Relaxed surfaces of Cs2In2Al (Immm)

Miller indices refer to the conventional cell with roughly a = 6.6 Å, b = 7.0 Å, c = 16.7 Å. A slab's termination, or an adsorbate's site, needn't be the most stable one. Unless it was free, the lattice is the bulk crystal's, which may come from another functional.

A (011) slab (6 Al, 12 Cs and 12 In atoms), relaxed in r2SCAN+rVV10 with the first 14 atoms held:
30
Lattice="6.565 0 0 3.2825 9.0092 0 0 0 33.8302" pbc="T T F"
In 6.565 3.303 12.459
Cs 3.283 5.576 13.063
Cs 3.283 2.097 14.478
In 6.565 4.37 15.083
Cs 3.283 8.981 15.343
In 6.565 7.208 16.064
Al 1.956 5.116 16.915
Al 4.609 5.116 16.915
In 6.565 3.023 17.766
Cs 3.283 1.25 18.487
In 6.565 5.861 18.747
Cs 3.283 8.134 19.352
Cs 3.283 4.655 20.767
In 6.565 6.928 21.371
Cs 3.283 4.403 7.612
Cs 6.565 8.62 8.207
In 6.565 1.725 8.477
In 6.565 4.436 9.754
Al 1.958 2.445 10.62
Al 4.607 2.445 10.62
In 6.565 0.495 11.286
Cs 6.565 7.65 12.109
Cs 6.565 2.582 21.721
In 3.283 0.727 22.544
Al 4.607 7.786 23.21
Al 8.523 7.786 23.21
In 6.565 5.795 24.076
In 6.565 8.507 25.353
Cs 6.565 1.611 25.623
Cs 3.283 5.828 26.218

A (101) slab (6 Al, 12 Cs and 12 In atoms), relaxed in r2SCAN+rVV10:
30
Lattice="6.7888 0 0 -3.3944 8.9676 0 0 0 33.3332" pbc="T T F"
Cs 0 7.895 7.21
Cs 0 2.923 8.705
Al 3.394 7.676 8.763
In 3.394 4.812 9.492
In -1.401 6.658 10.609
In 1.401 6.658 10.609
In 3.394 8.723 11.434
Cs 3.394 1.553 11.675
Al 3.394 5.941 12.415
Cs 0 3.637 12.932
Cs 0 7.176 14.258
Al 3.394 4.963 14.892
Cs 0 0.268 15.207
In 3.394 2.124 15.708
In -1.404 4.162 16.667
In 1.404 4.162 16.667
In 3.394 6.199 17.625
Cs 0 8.056 18.126
Al 3.394 3.36 18.441
Cs 0 1.147 19.075
Cs 0 4.686 20.401
Al 3.394 2.383 20.918
Cs 3.394 6.77 21.658
In 0 8.568 21.899
In 1.401 1.665 22.724
In 5.387 1.665 22.724
In 3.394 3.511 23.841
Al 3.394 0.647 24.571
Cs 0 5.4 24.628
Cs 0 0.428 26.123

A (001) slab (4 Al, 8 Cs and 8 In atoms), relaxed in r2SCAN+rVV10:
20
Lattice="6.565 0 0 0 6.7888 0 0 0 33.0711" pbc="T T F"
Cs 3.283 0 8.246
In 0 0 10.085
Cs 3.283 3.394 10.442
Al 1.959 0 12.33
Al 4.606 0 12.33
In 0 1.982 12.383
In 0 4.807 12.383
Cs 3.283 3.394 14.231
In 0 0 14.616
Cs 3.283 0 16.495
Cs 0 3.394 16.576
In 3.283 3.394 18.456
Cs 0 0 18.84
In 3.283 1.413 20.688
Al 1.323 3.394 20.741
Al 5.242 3.394 20.741
In 3.283 5.376 20.688
Cs 0 0 22.629
In 3.283 3.394 22.987
Cs 0 3.394 24.825

A (114) slab (8 Al, 16 Cs and 16 In atoms), relaxed in r2SCAN+rVV10 with the first 10 atoms held:
40
Lattice="9.4439 0 0 4.4055 12.5988 0 0 0 29.1427" pbc="T T F"
Al 3.52 6.467 13.94
In 6.302 6.49 13.919
In 9.76 2.488 14.442
Cs 9.602 8.764 14.415
Cs 7.162 12.052 14.572
Cs 11.884 12.052 14.571
Cs 5.038 2.741 14.727
In 4.88 9.016 14.701
In 8.338 5.015 15.224
Al 11.12 5.038 15.203
Cs 9.558 1.46 6.994
Cs 7.392 7.099 8.391
In 9.452 10.314 8.391
Cs 4.022 9.391 8.463
In 7.596 12.452 8.941
Al 10.982 12.536 9.105
Al 7.956 10.134 10.881
In 10.758 10.121 10.995
Cs 2.704 3.181 11.212
In 4.871 6.248 11.22
Cs 7.187 3.154 11.364
Cs 4.686 12.217 11.372
In 9.289 12.594 11.374
Cs 9.754 6.339 11.613
Al 6.211 8.647 12.123
In 3.391 8.629 12.206
Al 8.417 2.75 16.911
In 1.819 2.919 16.976
In 9.66 11.386 17.587
Cs 4.886 11.787 17.798
In 9.624 5.194 17.939
Cs 12.053 8.058 17.859
Al 6.617 1.189 18.045
In 3.76 1.241 18.141
Cs 7.397 8.303 18.166
Cs 5.298 4.723 18.325
In 11.304 11.259 20.031
Al 8.002 11.579 19.97
In 5.395 1.048 20.568
Cs 9.848 1.898 20.72

A (123) slab (8 Al, 16 Cs and 16 In atoms), relaxed in r2SCAN+rVV10 with the first 16 atoms held:
40
Lattice="9.5885 0 0 -2.0916 14.6325 0 0 0 27.4222" pbc="T T F"
Al 8.011 3.91 11.596
Cs 2.586 7.835 11.723
Cs -0.535 10.335 11.955
Cs 5.629 0.805 12.816
Cs 2.508 3.304 13.049
Al 6.671 7.229 13.176
In -0.281 5.851 13.462
In 5.794 12.157 13.492
In 6.641 4.552 13.93
In 3.128 10.858 13.96
Al 5.763 9.48 14.247
Cs 0.338 13.405 14.374
Cs 8.898 1.272 14.606
Cs 3.381 6.374 15.467
Cs 0.261 8.874 15.699
Al 4.424 12.799 15.826
In 1.083 1.209 7.884
Cs 6.924 3.555 8.012
Cs 2.365 13.651 7.953
In 6.229 14.383 8.677
Al -1.1 12.724 9.048
Cs 1.708 4.635 9.215
Cs 5.813 9.973 9.963
In 1.903 0.347 10.583
Al 9.037 1.707 10.625
In 8.248 6.688 10.723
In 5.54 5.396 11.228
In 6.941 13.625 11.398
In 5.493 3.084 16.024
In 6.895 11.313 16.194
In 4.187 10.021 16.7
Al 5.489 0.369 16.798
In 3.035 1.729 16.839
Cs 6.621 6.736 17.459
Cs 1.138 12.074 18.207
Al 3.946 3.985 18.374
In 6.206 2.326 18.746
Cs 5.511 13.154 19.41
In 3.855 0.867 19.538
Cs 0.481 3.058 19.469

A (010) slab (8 Al, 16 Cs and 16 In atoms), relaxed in r2SCAN+rVV10:
40
Lattice="6.565 0 0 0 16.6905 0 0 0 30.5191" pbc="T T F"
Cs 3.283 2.463 7.692
Cs 3.283 14.227 7.692
In 0 0 7.919
In 0 2.069 10.142
In 0 14.622 10.142
Al 1.947 0 10.232
Al 4.618 0 10.232
Cs 0 6.212 10.258
Cs 0 10.478 10.258
In 3.283 8.345 11.139
In 0 0 12.287
In 3.283 6.219 13.314
In 3.283 10.471 13.314
Cs 3.283 1.927 13.407
Al 1.32 8.345 13.382
Al 5.245 8.345 13.382
Cs 3.283 14.764 13.407
Cs 0 4.175 13.634
Cs 0 12.516 13.634
In 0 0 15.096
In 3.283 8.345 15.423
Cs 3.283 4.171 16.885
Cs 3.283 12.52 16.885
Al 1.963 0 17.137
Al 4.602 0 17.137
Cs 0 6.419 17.113
Cs 0 10.272 17.113
In 0 2.126 17.205
In 0 14.565 17.205
In 3.283 8.345 18.232
In 0 0 19.38
Cs 3.283 2.133 20.261
Al 1.335 8.345 20.287
Al 5.23 8.345 20.287
Cs 3.283 14.557 20.261
In 3.283 6.277 20.378
In 3.283 10.414 20.378
In 3.283 8.345 22.6
Cs 0 5.882 22.827
Cs 0 10.808 22.827

A (213) slab (8 Al, 16 Cs and 16 In atoms), relaxed in r2SCAN+rVV10 with the first 16 atoms held:
40
Lattice="9.5885 0 0 2.5591 14.8627 0 0 0 27.3202" pbc="T T F"
In 10.445 10.761 11.595
Cs 4.911 6.806 11.703
Cs 1.713 4.256 11.931
Cs 8.188 13.894 12.779
Cs 4.989 11.343 13.008
In 9.044 7.388 13.116
Al 8.011 2.307 13.41
In 2.122 8.736 13.415
In 5.375 3.625 13.905
Al 9.075 10.054 13.911
In 8.041 4.973 14.205
Cs 2.508 1.018 14.313
Cs 11.457 13.331 14.541
Cs 5.784 8.106 15.389
Cs 2.586 5.556 15.617
In 6.641 1.6 15.725
Al 3.333 14.16 8.459
In 7.966 0.63 8.713
Cs 7.932 12.507 8.692
Cs 3.557 10.213 8.876
In 1.106 2.043 8.986
Cs 8.356 5.073 9.591
Cs 4.926 2.249 10.097
In 11.456 13.219 10.629
Al 10.562 8.052 10.826
In 4.665 14.533 10.845
In 7.865 9.333 11.176
Al 9.212 1.014 11.302
Al 7.874 11.348 16.018
In 9.221 3.028 16.144
Al 6.523 4.31 16.494
In 5.391 12.691 16.475
In 8.189 14.005 16.691
Cs 2.571 10.113 17.224
Cs 8.729 7.289 17.729
In 6.391 10.319 18.335
Cs 3.94 2.148 18.444
In 9.12 11.732 18.607
Cs 11.712 14.717 18.628
Al 6.723 13.064 18.861

A (110) slab (6 Al, 12 Cs and 12 In atoms), relaxed in r2SCAN+rVV10 with the first 10 atoms held:
30
Lattice="9.4439 0 0 -4.7219 8.3453 0 0 0 29.5844" pbc="T T F"
Cs -2.282 4.173 12.909
Cs 2.44 4.172 12.909
In 3.458 0 13.894
Al 6.24 0 13.863
Cs 0.158 1.878 15.269
In 4.88 2.259 15.269
In 0.158 6.086 15.269
Cs 4.88 6.467 15.269
In 6.302 0 16.644
Al 3.52 0 16.675
Cs 0.183 2.631 6.835
Cs 4.905 5.715 6.835
In 7.868 0 8.958
Al 1.426 0 9.084
Cs 4.71 1.966 10.306
Cs -0.012 6.379 10.306
In -0.064 2.083 10.526
In 4.658 6.262 10.526
In 1.462 0 11.93
Al 7.983 0 11.905
Cs -1.985 4.159 17.694
Cs 2.737 4.186 17.694
In 8.378 0 18.521
Al 1.726 0 18.605
In 0.561 2.238 19.948
In 5.283 6.107 19.948
Cs 5.514 2.16 20.772
Cs 0.792 6.185 20.772
Al 9.096 0 21.197
In 2.4 0 21.432

A (125) slab (10 Al, 20 Cs and 20 In atoms), relaxed in r2SCAN+rVV10 with the first 20 atoms held:
50
Lattice="13.3469 0 0 5.3859 12.4542 0 0 0 27.2874" pbc="T T F"
In 1.43 1.446 11.591
In 3.345 3.749 11.802
Al 11.879 5.531 11.858
Cs 6.964 2.601 11.966
Cs 10.82 1.606 12.385
Cs 10.052 11.736 12.665
Cs 13.908 10.741 13.084
Al 8.993 7.811 13.192
In 4.18 9.593 13.248
In 6.095 11.896 13.459
In 9.933 5.271 13.829
In 11.848 7.574 14.039
Al 7.036 9.356 14.096
Cs 15.467 6.426 14.203
Cs 5.976 5.431 14.622
Cs 13.169 3.107 14.903
Cs 3.678 2.111 15.322
Al 17.496 11.636 15.429
In 7.297 0.964 15.486
In 9.212 3.266 15.696
Cs 6.554 3.583 7.844
Cs 11.849 5.401 8.076
In 14.339 2.373 8.816
In 2.857 4.64 8.961
Al 5.582 0.241 9.19
In 8.275 0.036 9.419
Cs 17.421 11.728 9.407
In 11.932 10.233 9.557
Al 3.585 1.796 9.743
Cs 7.978 10.266 9.727
Cs 14.799 7.895 10.337
In 9.11 5.728 10.946
Cs 5.586 6.976 10.863
Al 13.976 4.116 11.073
In 10.958 8.103 11.196
In 5.07 9.063 16.091
Al 10.013 0.596 16.214
In 6.918 11.439 16.341
Cs 10.442 10.191 16.424
Cs 14.576 9.271 16.95
Al 7.057 2.916 17.545
Cs 8.05 6.901 17.56
In 4.096 6.934 17.731
In 2.367 4.677 17.868
Cs 11.954 5.439 17.88
Al 5.06 4.472 18.097
In 7.785 0.072 18.326
In 9.65 2.34 18.471
Cs 17.526 11.766 19.211
Cs 4.088 1.13 19.444

A (112) slab (6 Al, 12 Cs and 12 In atoms), relaxed in r2SCAN+rVV10 with the first 10 atoms held:
30
Lattice="9.4439 0 0 -0.1582 9.5872 0 0 0 27.044" pbc="T T F"
In 3.3 7.941 12.325
Al 6.082 7.956 12.298
In 4.722 5.298 12.41
Cs 0 5.629 12.597
Cs 2.44 2.47 13.522
Cs 7.162 2.471 13.522
Cs 0 8.899 14.446
In 4.722 9.231 14.634
Al 3.362 6.572 14.746
In 6.144 6.587 14.719
Cs 4.409 9.58 6.612
In 7.766 1.553 8.167
In 9.234 8.756 8.163
Al 1.591 1.48 8.318
Cs 2.243 5.338 9.137
Cs 7.001 5.486 9.166
Cs 4.75 1.558 10.467
In 9.396 2.004 10.544
In 1.307 9.073 10.643
Al 7.884 9.109 10.695
Al 1.56 5.419 16.349
In 8.137 5.455 16.401
In 0.206 2.937 16.5
Cs 4.852 3.383 16.577
Cs 2.443 9.043 17.878
Cs 7.201 9.191 17.907
Al 8.011 3.461 18.726
In 1.836 3.388 18.877
In 0.21 5.772 18.881
Cs 5.034 4.948 20.432

A (113) slab (12 Al, 24 Cs and 24 In atoms), relaxed in r2SCAN+rVV10 with the first 20 atoms held:
60
Lattice="9.4439 0 0 4.2473 21.8865 0 0 0 26.5004" pbc="T T F"
In 4.88 7.953 11.789
Cs 9.602 8.243 12.035
In 3.458 10.565 12.202
Al 6.24 10.585 12.178
Cs 2.598 4.967 12.35
Cs 7.32 4.967 12.351
Al 7.926 21.235 12.523
In 10.708 21.256 12.499
Cs 9.76 1.691 12.666
In 5.038 1.981 12.912
In 4.722 17.37 13.588
Cs 9.444 17.66 13.835
Al 6.082 20.002 13.977
In 12.744 19.982 14.001
Cs 11.884 14.384 14.15
Cs 7.162 14.384 14.15
Al 3.52 8.766 14.323
In 6.302 8.786 14.299
Cs 9.602 11.108 14.465
In 4.88 11.398 14.711
Cs 4.513 13.567 6.553
In 9.444 11.964 8.262
Cs 5.021 4.358 8.362
In 7.724 14.237 8.618
Cs 2.425 8.707 8.723
Cs 7.092 8.852 8.711
Al 11.022 14.231 8.761
In 9.388 5.369 9.079
In 1.518 2.984 9.201
Al 8.307 2.859 9.374
Cs 4.456 21.137 9.502
In 9.347 20.756 9.859
Cs 11.651 17.687 10.343
In 3.536 1.32 10.421
Cs 7.061 17.771 10.374
Al 6.422 1.388 10.468
In 10.877 11.946 10.801
Al 8.04 11.964 10.802
Cs 4.732 13.971 10.91
In 9.373 14.434 11.036
In 9.831 4.917 15.464
Cs 5.028 5.38 15.591
Al 1.72 7.387 15.698
In 8.327 7.405 15.699
Al 12.782 17.962 16.033
Cs 2.7 1.579 16.126
In 6.224 18.031 16.08
Cs 7.554 1.663 16.158
In 4.66 20.481 16.641
Cs 9.552 20.101 16.998
Al 10.897 16.491 17.126
In 8.243 16.367 17.3
In 9.817 13.982 17.421
Al 8.182 5.12 17.739
Cs 2.668 10.499 17.79
Cs 7.335 10.644 17.778
In 2.036 5.113 17.882
Cs 4.739 14.993 18.139
In 9.76 7.386 18.239
Cs 5.247 5.783 19.947
